Relaxed structures from a DFT study of interstitial H near the interface of amorphous ZrO2 on amorphous Al2O3

They can include metastable forms and reference structures, such as a clean host or a free molecule. Learned potentials proposed many of the starting structures, and made any amorphous part.

A periodic cell (Al52HO158Zr40, net moment 1 μB), relaxed in r2SCAN:
251
Lattice="11 0 0 0 11 0 0 0 23.5601" pbc="T T T"
O 0.709 4.5 0.079
Zr 0.019 6.535 0.172
Zr 1.114 9.47 0.299
Zr 4.604 2.23 0.443
O 2.336 0.144 0.473
O 9.59 3.082 0.482
O 3.841 5.355 0.497
O 7.01 7.198 0.508
Zr 8.088 1.795 0.799
O 9.953 8.167 1.023
Zr 4.425 9.986 1.039
Zr 7.995 8.843 1.061
O 1.425 7.604 1.441
O 4.328 7.722 1.443
O 8.515 10.923 1.375
O 0.809 1.891 1.583
O 7.452 4.939 1.586
O 6.241 9.758 1.757
Zr 5.385 5.732 1.938
O 4.318 1.026 2.003
O 4.988 3.633 2.047
Zr 10.957 3.739 2.111
O 10.209 5.719 2.075
O 0.59 9.991 2.183
O 6.944 1.641 2.595
Zr 2.001 0.582 2.721
O 3.188 9.828 2.663
O 1.673 4.197 2.901
Zr 10.809 8.095 2.958
O 8.462 8.978 3.119
Zr 2.936 7.866 3.216
Zr 7.392 10.768 3.347
Zr 8.369 5.355 3.37
O 3.932 6.052 3.383
O 6.7 6.684 3.368
Zr 5.144 2.362 3.638
O 9.519 3.552 3.601
O 1.251 6.772 4.011
O 3.245 1.608 4.101
O 6.991 3.952 4.225
O 8.974 0.644 4.311
O 9.476 6.96 4.333
O 0.939 0.719 4.45
Zr 2.586 4.876 4.481
O 6.123 9.664 4.515
O 4.407 3.912 4.768
O 0.108 8.999 4.848
Zr 7.532 7.954 4.879
Zr 8.362 2.482 5.054
O 3.538 8.316 5.11
O 6.406 1.585 5.235
O 1.658 3.366 5.578
Zr 10.406 10.763 5.554
O 7.578 6.016 5.737
H 4.228 6.811 5.753
Zr 0.188 7.096 5.78
O 8.649 9.449 5.78
Zr 2.3 1.407 5.953
Zr 5.959 4.671 5.985
Zr 4.801 9.465 6.166
O 4.15 0.425 6.292
O 10.059 1.953 6.295
O 1.835 5.843 6.255
O 10.264 5.391 6.461
O 4.39 6.158 6.472
O 6.477 8.318 6.636
O 7.774 3.526 6.716
O 1.32 10.834 6.778
O 4.888 3.289 7.227
Zr 0.748 4.125 7.254
Zr 5.766 1.387 7.439
O 1.029 8.036 7.446
O 7.796 0.764 7.582
Zr 8.501 5.365 7.621
O 9.962 10.457 7.628
Zr 7.871 9.532 7.674
O 1.657 2.351 7.903
Zr 2.794 6.951 7.888
O 6.451 5.288 8.005
O 8.928 7.514 7.957
O 3.687 8.795 7.971
O 5.833 10.333 7.966
Zr 9.524 1.595 8.253
O 10.018 3.734 8.439
Zr 0.765 9.873 8.473
O 1.494 5.435 8.629
O 3.993 1.004 8.902
Zr 5.14 4.196 9.06
O 6.201 2.385 9.25
O 4.137 6.036 9.421
O 0.054 0.778 9.52
Zr 4.323 10.063 9.554
O 8.614 5.572 9.659
O 8.485 9.517 9.657
Zr 2.258 1.778 9.802
O 3.232 3.657 9.819
O 2.204 10.431 9.87
Zr 9.444 7.5 9.988
O 8.947 2.163 10.141
O 5.839 8.509 10.141
O 0.092 8.716 10.067
O 2.33 7.411 10.155
Zr 2.13 5.313 10.545
Zr 9.629 4.05 10.636
O 0.835 3.688 10.664
O 5.79 10.957 10.764
O 5.626 4.058 11.102
O 10.683 6.076 11.113
Zr 4.554 7.263 11.06
Zr 5.643 1.903 11.156
Zr 7.284 9.677 11.256
Zr 10.187 0.843 11.463
O 3.713 1.622 11.472
O 3.699 9.072 11.463
Zr 1.58 8.956 11.574
O 8.431 7.886 11.655
O 1.293 1.425 11.789
O 8.204 0.399 11.989
O 8.281 4.461 12.188
O 3.266 5.98 12.196
O 6.197 6.57 12.229
O 10.185 2.715 12.297
Al 6.562 4.837 12.31
O 10.96 10.101 12.308
Al 0.892 3.155 12.392
Al 2.751 1.223 12.93
Al 10.795 6.287 12.883
O 6.475 2.145 12.986
O 1.163 7.466 13.017
O 0.718 4.79 13.206
Al 7.554 7.373 13.167
O 6.956 9.123 13.226
O 2.131 10.463 13.403
Al 8.125 1.37 13.56
O 2.248 2.909 13.553
O 9.133 6.339 13.712
O 4.261 0.646 13.842
Al 2.773 6.614 13.817
O 9.822 0.738 13.89
O 6.643 4.642 14.072
Al 0.332 10.679 14.064
Al 8.432 4.57 14.159
O 3.568 8.204 14.171
Al 5.624 1.546 14.438
Al 3.591 10.019 14.444
O 8.666 2.84 14.496
O 4.394 5.876 14.661
O 7.037 0.497 14.766
Al 1.549 4.092 14.844
O 6.783 7.309 14.932
Al 6.862 9.731 14.883
O 0.877 1.205 15.067
Al 10.245 2.128 15.102
Al 4.925 7.543 15.198
Al 5.412 4.631 15.317
O 1.961 5.84 15.255
O 10.835 9.644 15.407
O 10.85 3.845 15.489
O 5.194 9.505 15.474
O 5.216 2.837 15.581
O 8.241 9.181 15.84
O 8.439 5.222 15.976
O 3.057 10.787 15.964
Al 8.219 7.309 16.089
Al 2.194 1.333 16.229
O 2.395 3.191 16.174
O 9.992 7.085 16.391
O 9.672 1.228 16.52
Al 9.34 10.427 16.542
Al 10.249 5.192 16.614
Al 0.064 8.458 16.694
O 4.321 7.359 16.859
Al 2.263 6.255 16.997
O 5.854 4.901 17.068
Al 4.349 10.298 17.179
Al 5.498 2.413 17.343
O 1.635 7.924 17.346
O 5.286 0.739 17.444
O 7.244 2.854 17.547
Al 7.642 4.667 17.508
O 0.713 5.517 17.555
Al 8.52 1.667 17.745
O 7.366 7.158 17.673
O 10.345 9.69 17.823
O 8.022 10.99 17.792
O 2.454 1.539 17.939
Al 2.514 3.384 17.966
Al 5.622 7.622 17.997
O 9.565 4.367 18.1
O 3.177 5.177 18.081
O 5.545 9.345 18.206
O 2.983 10.068 18.404
O 4.379 3.157 18.579
Al 4.884 4.975 18.629
Al 2.133 8.658 18.883
Al 6.9 10.239 18.882
O 1.133 3.55 19.128
Al 0.121 5.063 19.228
O 9.137 2.05 19.323
O 7.604 5.122 19.255
O 5.309 6.578 19.349
Al 2.659 0.505 19.446
Al 8.031 6.962 19.437
Al 10.67 10.366 19.43
O 9.763 6.833 19.632
O 0.831 0.622 19.733
O 7.692 8.851 19.673
Al 8.788 3.829 19.766
O 0.676 8.98 19.846
O 1.113 6.219 20.223
O 3.038 7.911 20.176
O 6.677 0.425 20.254
Al 0.948 2.301 20.363
O 5.312 4.418 20.429
O 2.705 2.002 20.469
Al 3.938 3.21 20.581
Al 0.004 7.547 20.61
O 9.418 10.775 20.574
Al 8.24 1.27 20.7
O 10.221 4.243 20.725
O 3.718 10.643 20.768
O 7.796 3.022 21.027
Al 2.687 6.306 21.023
Al 5.761 6.057 21.124
O 7.284 6.968 21.146
Al 5.259 0.291 21.441
O 2.958 4.531 21.355
Al 7.242 8.7 21.374
Al 3.962 8.899 21.355
O 5.03 2.21 21.584
O 5.656 9.371 21.651
Al 6.345 3.442 21.827
O 4.379 6.936 21.894
O 0.402 2.401 22.064
O 0.072 8.06 22.309
Al 9.469 10.621 22.331
O 8.409 1.009 22.478
Al 10.319 3.854 22.523
O 6.409 5.054 22.534
O 8.358 9.278 22.6
O 2.019 6.395 22.74
O 9.387 5.498 22.927
O 3.158 8.879 23.042
O 0.037 10.95 23.005
Al 2.49 4.541 23.129
O 5.105 0.342 23.229
Al 1.25 1.51 23.424
O 2.739 2.767 23.428
O 6.533 2.712 23.501
Al 7.725 5.679 23.517
Al 3.518 7.078 23.523

A periodic cell (Al52HO158Zr40, charge +1), relaxed in r2SCAN:
251
Lattice="11 0 0 0 11 0 0 0 23.5601" pbc="T T T"
O 0.715 4.499 0.098
Zr 0.032 6.528 0.177
Zr 1.119 9.461 0.311
Zr 4.612 2.236 0.442
O 2.322 0.133 0.504
O 9.6 3.083 0.497
O 3.862 5.345 0.492
O 6.979 7.166 0.526
Zr 8.093 1.796 0.791
O 9.913 8.166 1.001
Zr 7.948 8.84 1.015
Zr 4.418 9.993 1.029
O 4.321 7.716 1.437
O 8.502 10.912 1.375
O 1.389 7.614 1.469
O 0.827 1.901 1.619
O 7.46 4.923 1.587
O 6.231 9.741 1.758
Zr 5.411 5.72 1.917
O 4.312 1.019 2.004
O 4.997 3.627 2.054
Zr 10.966 3.754 2.128
O 10.203 5.752 2.091
O 0.59 9.933 2.252
O 6.94 1.622 2.59
Zr 2.009 0.578 2.747
O 3.193 9.801 2.667
Zr 10.65 8.124 2.936
O 1.652 4.264 2.951
O 8.495 8.943 3.085
Zr 2.975 7.837 3.197
Zr 7.412 10.761 3.327
Zr 8.353 5.34 3.383
O 3.948 6.067 3.381
O 6.7 6.679 3.361
Zr 5.15 2.336 3.635
O 9.523 3.555 3.606
O 1.246 6.958 3.971
O 3.239 1.611 4.104
O 6.991 3.94 4.223
O 8.976 0.642 4.303
O 9.472 6.961 4.335
O 0.943 0.72 4.465
Zr 2.634 4.851 4.528
O 6.14 9.657 4.499
O 4.42 3.896 4.762
O 0.044 9.016 4.814
Zr 7.518 7.949 4.886
Zr 8.36 2.477 5.059
O 3.574 8.296 5.076
O 6.406 1.584 5.236
O 1.679 3.363 5.591
Zr 10.395 10.781 5.565
O 7.576 6.01 5.722
H 4.239 6.811 5.754
Zr 0.178 7.138 5.796
O 8.64 9.444 5.774
Zr 2.304 1.394 5.979
Zr 5.967 4.656 5.992
O 1.799 5.873 6.191
Zr 4.807 9.467 6.155
O 4.15 0.419 6.275
O 10.055 1.958 6.295
O 4.35 6.115 6.441
O 10.262 5.423 6.461
O 6.467 8.305 6.63
O 7.776 3.529 6.714
O 1.313 10.82 6.779
O 4.886 3.287 7.227
Zr 0.727 4.122 7.245
Zr 5.76 1.384 7.45
O 1.018 8.048 7.441
O 7.791 0.769 7.583
Zr 8.499 5.372 7.627
O 9.948 10.464 7.625
Zr 7.867 9.533 7.677
O 1.637 2.346 7.901
Zr 2.791 6.959 7.887
O 8.927 7.517 7.948
O 3.692 8.789 7.948
O 5.832 10.326 7.95
O 6.448 5.291 7.995
Zr 9.513 1.603 8.263
O 10.008 3.743 8.43
Zr 0.747 9.891 8.495
O 1.515 5.417 8.592
O 3.985 0.995 8.877
Zr 5.14 4.195 9.066
O 6.198 2.383 9.252
O 4.144 6.04 9.412
O 0.041 0.774 9.521
Zr 4.32 10.058 9.549
O 8.607 5.577 9.66
O 8.481 9.517 9.653
Zr 2.261 1.785 9.803
O 3.232 3.66 9.811
O 2.203 10.435 9.866
Zr 9.438 7.502 9.991
O 8.945 2.173 10.144
O 2.319 7.408 10.113
O 5.842 8.509 10.131
O 0.087 8.717 10.069
Zr 2.126 5.321 10.534
Zr 9.625 4.057 10.648
O 0.836 3.695 10.656
O 5.79 10.957 10.742
O 5.627 4.055 11.104
O 10.682 6.078 11.109
Zr 4.569 7.256 11.056
Zr 5.658 1.9 11.167
Zr 7.282 9.68 11.258
O 3.696 9.061 11.445
Zr 10.186 0.85 11.476
O 3.723 1.623 11.459
Zr 1.579 8.955 11.578
O 8.431 7.89 11.655
O 1.302 1.431 11.78
O 8.196 0.406 11.988
O 8.28 4.46 12.191
O 3.26 5.987 12.178
O 6.2 6.565 12.228
O 10.195 2.723 12.298
Al 6.559 4.829 12.322
O 10.969 10.107 12.304
Al 0.904 3.162 12.388
Al 2.761 1.223 12.923
Al 10.796 6.288 12.884
O 6.482 2.152 12.995
O 1.163 7.469 13.008
O 0.73 4.796 13.2
Al 7.556 7.372 13.169
O 6.953 9.123 13.222
O 2.138 10.463 13.402
O 2.258 2.91 13.549
Al 8.127 1.368 13.57
O 9.133 6.338 13.711
O 4.277 0.637 13.818
Al 2.777 6.609 13.811
O 9.83 0.741 13.879
O 6.642 4.631 14.083
Al 0.34 10.681 14.067
Al 8.433 4.569 14.173
O 3.576 8.2 14.159
Al 5.628 1.54 14.437
Al 3.603 10.019 14.442
O 8.671 2.837 14.499
O 4.397 5.86 14.646
O 7.038 0.49 14.768
Al 1.554 4.098 14.843
O 6.785 7.31 14.929
Al 6.863 9.722 14.886
O 0.884 1.207 15.063
Al 10.253 2.131 15.101
Al 4.926 7.53 15.19
Al 5.405 4.613 15.324
O 1.966 5.846 15.253
O 10.84 9.644 15.405
O 10.855 3.85 15.486
O 5.194 9.499 15.477
O 5.217 2.809 15.604
O 8.245 9.178 15.841
O 8.445 5.219 15.98
O 3.087 10.817 15.959
Al 8.223 7.306 16.088
Al 2.197 1.346 16.227
O 2.4 3.199 16.174
O 9.996 7.084 16.392
O 9.683 1.228 16.516
Al 9.342 10.427 16.545
Al 10.26 5.196 16.619
Al 0.069 8.457 16.692
O 4.308 7.331 16.847
Al 2.284 6.262 16.996
O 5.852 4.897 17.069
Al 4.345 10.3 17.189
O 1.638 7.926 17.348
Al 5.512 2.391 17.368
O 5.326 0.71 17.531
Al 7.641 4.677 17.514
O 7.254 2.858 17.558
O 0.727 5.52 17.558
Al 8.535 1.674 17.744
O 7.363 7.142 17.666
O 10.35 9.688 17.823
O 8.028 10.998 17.788
O 2.462 1.545 17.937
Al 2.514 3.389 17.966
Al 5.614 7.602 17.984
O 9.577 4.378 18.113
O 3.18 5.172 18.091
O 5.521 9.319 18.197
O 2.971 10.073 18.402
O 4.384 3.149 18.587
Al 4.886 4.965 18.63
Al 6.855 10.272 18.843
Al 2.127 8.661 18.884
O 1.139 3.549 19.136
Al 0.131 5.059 19.228
O 9.149 2.049 19.326
O 7.608 5.126 19.265
O 5.306 6.57 19.346
Al 2.653 0.51 19.445
Al 8.027 6.977 19.431
Al 10.669 10.368 19.427
O 9.755 6.857 19.65
O 7.663 8.873 19.639
O 0.827 0.626 19.734
Al 8.794 3.829 19.77
O 0.677 8.986 19.858
O 1.104 6.217 20.241
O 3.033 7.909 20.176
O 6.675 0.423 20.262
Al 0.945 2.301 20.372
O 5.314 4.414 20.435
O 2.703 2 20.479
Al 3.936 3.207 20.58
Al 0.005 7.555 20.621
O 9.424 10.77 20.583
Al 8.243 1.264 20.696
O 10.228 4.235 20.736
O 3.715 10.644 20.767
O 7.799 3.015 21.027
Al 2.686 6.301 21.02
Al 5.772 6.059 21.112
O 7.28 6.991 21.141
Al 7.228 8.727 21.334
Al 3.956 8.902 21.347
Al 5.254 0.295 21.44
O 2.957 4.528 21.361
O 5.025 2.213 21.597
O 5.645 9.377 21.672
Al 6.345 3.444 21.817
O 4.385 6.934 21.887
O 0.406 2.391 22.082
O 0.099 8.068 22.331
Al 9.471 10.617 22.334
O 8.416 1.009 22.482
Al 10.325 3.847 22.529
O 6.424 5.055 22.525
O 8.343 9.278 22.584
O 2.028 6.39 22.754
O 9.399 5.5 22.938
O 3.149 8.877 23.045
Al 2.497 4.536 23.131
O 0.025 10.938 23.053
O 5.101 0.348 23.233
Al 1.252 1.515 23.449
O 2.739 2.763 23.445
O 6.54 2.717 23.501
Al 7.734 5.668 23.515
Al 3.541 7.068 23.505

A periodic cell (Al52HO158Zr40, charge -1), relaxed in r2SCAN:
251
Lattice="11 0 0 0 11 0 0 0 23.5601" pbc="T T T"
O 0.714 4.494 0.073
Zr 0.021 6.536 0.185
Zr 1.115 9.456 0.289
Zr 4.605 2.224 0.445
O 2.347 0.136 0.463
O 9.596 3.077 0.479
O 3.824 5.356 0.498
O 7.048 7.222 0.482
Zr 8.094 1.792 0.808
O 9.986 8.168 1.049
Zr 4.432 9.974 1.042
Zr 8.029 8.853 1.094
O 1.474 7.601 1.411
O 4.356 7.719 1.424
O 8.539 10.931 1.375
O 0.816 1.879 1.576
O 7.456 4.949 1.571
O 6.253 9.781 1.751
Zr 5.386 5.735 1.935
O 4.322 1.03 2
O 4.989 3.635 2.036
Zr 10.971 3.723 2.109
O 10.221 5.695 2.062
O 0.62 9.996 2.169
O 6.944 1.65 2.587
Zr 2.014 0.561 2.718
O 3.226 9.838 2.681
O 1.699 4.191 2.863
Zr 10.921 8.084 2.986
O 8.415 9.004 3.145
Zr 2.961 7.864 3.233
Zr 8.387 5.369 3.351
O 3.969 6.037 3.391
O 6.713 6.689 3.358
Zr 7.369 10.779 3.376
Zr 5.145 2.373 3.635
O 9.529 3.553 3.6
O 1.273 6.732 4.012
O 3.259 1.596 4.103
O 7 3.962 4.223
O 8.979 0.658 4.304
O 9.464 6.966 4.315
O 0.942 0.729 4.447
Zr 2.577 4.898 4.456
O 6.096 9.663 4.524
O 4.411 3.903 4.776
Zr 7.531 7.957 4.874
O 0.13 9.025 4.863
Zr 8.372 2.493 5.048
O 6.421 1.569 5.218
O 3.525 8.312 5.15
Zr 10.41 10.764 5.546
O 1.652 3.371 5.567
Zr 0.178 7.071 5.733
O 7.57 6.025 5.753
H 4.229 6.811 5.762
O 8.625 9.478 5.78
Zr 2.302 1.423 5.941
Zr 5.957 4.676 5.979
Zr 4.795 9.467 6.178
O 4.156 0.435 6.308
O 10.061 1.97 6.299
O 1.849 5.832 6.277
O 10.246 5.364 6.448
O 4.403 6.164 6.484
O 6.474 8.327 6.645
O 7.758 3.521 6.718
O 1.328 10.855 6.786
O 4.885 3.286 7.227
Zr 0.749 4.136 7.241
Zr 5.773 1.39 7.431
O 1.033 8.038 7.438
O 7.8 0.768 7.588
Zr 8.497 5.363 7.616
O 9.969 10.455 7.63
Zr 7.87 9.533 7.672
O 1.659 2.365 7.905
Zr 2.78 6.951 7.874
O 6.449 5.286 8.015
O 8.912 7.521 7.97
O 3.682 8.8 7.992
O 5.833 10.342 7.984
Zr 9.531 1.597 8.249
O 10.018 3.735 8.449
Zr 0.774 9.856 8.449
O 1.47 5.45 8.642
O 3.992 1.01 8.923
Zr 5.133 4.198 9.053
O 6.197 2.387 9.252
O 4.124 6.035 9.428
O 0.059 0.787 9.521
Zr 4.318 10.068 9.559
O 8.614 5.573 9.661
O 8.485 9.528 9.667
Zr 2.245 1.774 9.796
O 3.225 3.655 9.821
O 2.198 10.427 9.874
Zr 9.439 7.504 9.988
O 8.943 2.16 10.139
O 0.087 8.718 10.065
O 2.327 7.414 10.178
O 5.834 8.51 10.15
Zr 2.13 5.311 10.539
Zr 9.627 4.049 10.627
O 0.829 3.692 10.673
O 5.78 10.958 10.788
Zr 5.622 1.908 11.148
O 5.619 4.063 11.101
O 10.675 6.079 11.12
Zr 4.539 7.266 11.06
Zr 7.281 9.679 11.256
Zr 10.184 0.841 11.452
O 3.697 1.629 11.482
O 3.694 9.077 11.476
Zr 1.574 8.957 11.564
O 8.422 7.886 11.658
O 1.279 1.425 11.797
O 8.204 0.397 11.993
O 8.276 4.465 12.188
O 3.26 5.977 12.207
O 6.187 6.573 12.233
O 10.172 2.709 12.298
Al 6.557 4.842 12.304
O 10.948 10.098 12.311
Al 0.877 3.155 12.395
Al 2.738 1.225 12.933
Al 10.789 6.29 12.885
O 6.467 2.144 12.98
O 1.157 7.466 13.027
O 0.697 4.786 13.219
Al 7.545 7.375 13.167
O 6.952 9.124 13.232
O 2.121 10.466 13.405
Al 8.12 1.374 13.553
O 2.235 2.911 13.557
O 9.126 6.343 13.717
Al 2.763 6.619 13.819
O 4.247 0.653 13.854
O 9.811 0.735 13.902
O 6.638 4.648 14.067
Al 8.427 4.572 14.148
Al 0.322 10.678 14.061
O 3.559 8.206 14.18
Al 5.617 1.552 14.436
Al 3.579 10.021 14.443
O 8.659 2.843 14.496
O 4.387 5.885 14.672
O 7.032 0.503 14.764
Al 1.539 4.088 14.846
O 6.777 7.308 14.937
Al 6.859 9.739 14.883
O 0.87 1.202 15.071
Al 10.236 2.124 15.105
Al 4.921 7.55 15.204
Al 5.413 4.642 15.314
O 1.955 5.835 15.257
O 10.831 9.643 15.409
O 10.845 3.837 15.498
O 5.191 9.509 15.474
O 5.212 2.853 15.569
O 8.238 9.182 15.837
O 8.434 5.222 15.975
O 3.039 10.77 15.966
Al 8.214 7.308 16.088
Al 2.191 1.325 16.229
O 2.391 3.186 16.175
O 9.989 7.084 16.392
O 9.663 1.227 16.524
Al 9.338 10.426 16.541
Al 10.241 5.187 16.613
Al 0.061 8.457 16.695
O 4.33 7.377 16.868
Al 2.247 6.246 16.998
O 5.855 4.903 17.067
Al 4.351 10.292 17.171
Al 5.49 2.42 17.328
O 1.631 7.919 17.344
O 5.264 0.751 17.391
O 7.237 2.849 17.541
Al 7.642 4.657 17.505
O 0.703 5.512 17.554
Al 8.508 1.66 17.748
O 7.37 7.168 17.678
O 10.342 9.69 17.824
O 8.016 10.981 17.795
O 2.453 1.532 17.937
Al 2.516 3.376 17.966
Al 5.629 7.633 18.005
O 9.558 4.356 18.094
O 3.176 5.178 18.074
O 5.559 9.359 18.213
O 2.988 10.06 18.401
O 4.377 3.159 18.571
Al 4.884 4.98 18.628
Al 2.136 8.651 18.881
Al 6.924 10.219 18.908
O 1.133 3.545 19.124
Al 0.119 5.059 19.231
O 7.604 5.118 19.248
O 9.131 2.047 19.32
O 5.313 6.581 19.35
Al 2.664 0.498 19.446
Al 8.033 6.953 19.442
Al 10.672 10.362 19.434
O 9.767 6.816 19.625
O 0.837 0.616 19.733
O 7.71 8.837 19.695
Al 8.788 3.825 19.765
O 0.676 8.971 19.839
O 1.12 6.218 20.208
O 3.043 7.907 20.171
O 6.682 0.424 20.252
Al 0.955 2.297 20.363
O 5.312 4.42 20.423
O 2.712 1.999 20.46
Al 3.943 3.208 20.581
Al 0.004 7.538 20.61
O 9.419 10.777 20.573
Al 8.242 1.271 20.705
O 10.223 4.238 20.719
O 3.724 10.637 20.763
O 7.794 3.024 21.022
Al 2.688 6.302 21.023
Al 5.756 6.053 21.131
O 7.288 6.952 21.148
O 2.959 4.526 21.347
Al 5.263 0.285 21.441
Al 7.254 8.682 21.404
Al 3.968 8.889 21.357
O 5.038 2.206 21.571
O 5.664 9.362 21.639
Al 6.348 3.438 21.835
O 4.374 6.931 21.896
O 0.407 2.401 22.058
O 0.053 8.056 22.299
Al 9.473 10.626 22.336
O 8.412 1.013 22.475
Al 10.325 3.856 22.526
O 6.404 5.052 22.537
O 8.371 9.282 22.611
O 2.011 6.388 22.722
O 9.39 5.492 22.914
O 3.158 8.874 23.031
O 0.046 10.956 22.993
Al 2.488 4.535 23.126
O 5.107 0.337 23.223
Al 1.253 1.496 23.421
O 2.744 2.76 23.414
O 6.535 2.704 23.497
Al 7.731 5.689 23.507
Al 3.493 7.079 23.535
